Relaxed surfaces of BaPbSe2 (C2/c)

Miller indices refer to the conventional cell with roughly a = 9.1 Å, b = 9.1 Å, c = 7.8 Å, beta = 125.5°. A slab's termination, or an adsorbate's site, needn't be the most stable one. Unless it was free, the lattice is the bulk crystal's, which may come from another functional.

A (001) slab (4 Ba, 4 Pb and 8 Se atoms), relaxed in r2SCAN:
16
Lattice="6.5114 0 0 0.0676 6.511 0 0 0 25.5687" pbc="T T F"
Ba 3.336 1.555 7.919
Se 0.069 1.812 7.946
Se 3.541 4.808 8.097
Pb 6.458 4.638 8.195
Pb 3.469 4.947 11.036
Se 3.343 1.323 11.119
Se 6.545 4.784 11.091
Ba 0.086 1.532 11.152
Ba 0.214 4.745 14.417
Se 3.467 4.955 14.45
Pb 3.341 1.33 14.533
Se 0.265 1.493 14.478
Pb 0.353 1.639 17.373
Se 3.269 1.469 17.472
Se 0.23 4.465 17.623
Ba 3.474 4.722 17.649

A (22-1) slab (8 Ba, 8 Pb and 16 Se atoms), relaxed in r2SCAN with the first 16 atoms held:
32
Lattice="6.5114 0 0 -0.2315 12.8559 0 0 0 25.936" pbc="T T F"
Pb 1.288 7.973 11.181
Se 1.38 11.122 11.155
Se 1.32 4.826 11.33
Ba 4.632 11.189 11.325
Ba 1.581 1.548 11.356
Se 4.892 7.912 11.351
Se 4.832 1.615 11.526
Pb 4.925 4.765 11.501
Pb 4.693 1.604 14.435
Se 4.786 4.753 14.41
Se 1.786 1.543 14.606
Ba 1.526 4.821 14.58
Ba 4.754 8.035 14.611
Se 4.494 11.313 14.585
Se 1.494 8.103 14.781
Pb 1.587 11.252 14.756
Se 4.442 11.254 8.147
Se 1.864 1.478 8.186
Ba 1.478 4.682 8.166
Ba 4.703 8.007 8.187
Se 4.73 4.687 8.333
Se 1.439 7.944 8.301
Pb 1.604 11.275 8.3
Pb 4.666 1.609 8.493
Pb 4.952 4.76 17.443
Se 4.887 1.682 17.603
Pb 1.27 7.95 17.636
Se 1.435 11.281 17.635
Se 1.243 4.891 17.75
Ba 4.683 11.218 17.749
Ba 1.629 1.686 17.77
Se 4.945 7.97 17.789

A (110) slab (6 Ba, 6 Pb and 12 Se atoms), relaxed in r2SCAN:
24
Lattice="6.5114 0 0 3.1738 7.258 0 0 0 31.731" pbc="T T F"
Se 1.254 2.779 7.995
Pb 5.045 2.69 8.3
Ba 1.624 0.005 9.373
Se 4.883 0.122 9.62
Se 4.821 4.226 10.751
Ba 8.067 4.301 10.76
Pb 4.731 1.388 12.244
Se 1.79 1.369 12.279
Se 7.921 5.888 13.676
Pb 4.989 5.877 13.825
Ba 1.645 2.957 15.135
Se 4.898 3.088 15.279
Se 4.854 7.195 16.452
Ba 4.934 0.069 16.596
Pb 4.763 4.406 17.906
Se 8.343 4.395 18.055
Pb 1.848 1.637 19.487
Se 4.789 1.656 19.452
Ba 8.197 5.983 20.971
Se 4.932 6.057 20.98
Se 1.696 2.904 22.111
Ba 4.955 3.021 22.358
Pb 1.534 0.335 23.431
Se 5.325 0.246 23.736
